Relaxed crystal structures

MgZn4O5 (I-4), relaxed in HSE06:
{"group": "I-4", "cell": {"a": 7.22, "c": 4.567}, "sites": [["Mg", "2a", 0, 0, 0], ["Zn", "8g", 0.2, 0.4, -0.0015], ["O", "2c", 0, 0.5, 0.25], ["O", "8g", 0.1985, 0.9004, 0.2486]]}

ZnSb2O6 (P42/mnm), relaxed in HSE06:
{"group": "P4_2/mnm", "cell": {"a": 4.683, "c": 9.265}, "sites": [["Zn", "2a", 0, 0, 0], ["Sb", "4e", 0, 0, 0.3321], ["O", "4f", 0.3128, 0.3128, 0], ["O", "8j", 0.3001, 0.3001, 0.3257]]}

CaZn4O5 (Cmc21), relaxed in HSE06:
{"group": "Cmc2_1", "cell": {"a": 16.955, "b": 5.767, "c": 5.246}, "sites": [["Ca", "4a", 0, 0.3109, 0.985], ["Zn", "8b", 0.2051, 0.3304, -0.0081], ["Zn", "8b", 0.3925, 0.3331, -0.0045], ["O", "4a", 0, 0.3014, 0.4255], ["O", "8b", 0.2002, 0.3426, 0.3721], ["O", "8b", 0.3865, 0.346, 0.3711]]}

Zn4BeO5 (Cmc21), relaxed in HSE06:
{"group": "Cmc2_1", "cell": {"a": 15.903, "b": 5.39, "c": 4.972}, "sites": [["Be", "4a", 0, 0.3439, 0], ["Zn", "8b", 0.1941, 0.3284, 0.005], ["Zn", "8b", 0.4099, 0.3262, 0.0041], ["O", "4a", 0, 0.3812, 0.3408], ["O", "8b", 0.1982, 0.3197, 0.4023], ["O", "8b", 0.4157, 0.3171, 0.4053]]}

MgZn4O5 (Cmc21), relaxed in HSE06:
{"group": "Cmc2_1", "cell": {"a": 16.259, "b": 5.633, "c": 5.203}, "sites": [["Mg", "4a", 0, 0.3326, 0], ["Zn", "8b", 0.2, 0.3317, -0.0034], ["Zn", "8b", 0.4001, 0.3335, -0.0017], ["O", "4a", 0, 0.3362, 0.3796], ["O", "8b", 0.1998, 0.334, 0.3791], ["O", "8b", 0.4007, 0.3329, 0.3806]]}

MgZn4O5 (I-4m2), relaxed in HSE06:
{"group": "I-4m2", "cell": {"a": 3.236, "c": 22.737}, "sites": [["Mg", "2a", 0, 0, 0], ["Zn", "4e", 0, 0, 0.1999], ["Zn", "4e", 0, 0, 0.4004], ["O", "2c", 0, 0.5, 0.25], ["O", "4f", 0, 0.5, 0.0491], ["O", "4f", 0, 0.5, 0.6497]]}

ZnTeO4 (P21/c), relaxed in HSE06:
{"group": "P2_1/c", "cell": {"a": 6.158, "b": 4.722, "c": 5.533, "beta": 122.47}, "sites": [["Zn", "2a", 0, 0, 0], ["Te", "2b", 0.5, 0, 0], ["O", "4e", 0.1791, 0.3292, 0.3149], ["O", "4e", 0.6381, 0.2791, 0.3119]]}
